Relaxed structures from a DFT study of the gas-phase insertion AlF3 + SiH2 → Al(SiH2F)F2

They can include metastable forms and fragments. Learned potentials proposed many of the starting structures.

A free molecule (1 Al, 3 F, 2 H and 1 Si atoms, singlet), relaxed in ωB97X-D3(BJ):
7
pbc="F F F"
Al -0.767 -1.132 -0.176
F -2.195 -1.034 -0.995
F -0.309 -2.604 0.403
F 1.882 0.527 0.986
Si 0.568 0.878 0.122
H -0.189 1.933 0.844
H 1.011 1.431 -1.184

An intermediate (1 Al, 3 F, 2 H and 1 Si atoms, singlet), relaxed in ωB97X-D3(BJ):
7
pbc="F F F"
Al 0.225 1.079 -0.537
F 0.766 2.337 0.38
F 1.061 -0.601 0.125
F 0.399 1.145 -2.174
Si -0.663 -0.818 0.478
H -0.736 -1.07 1.938
H -1.052 -2.073 -0.211
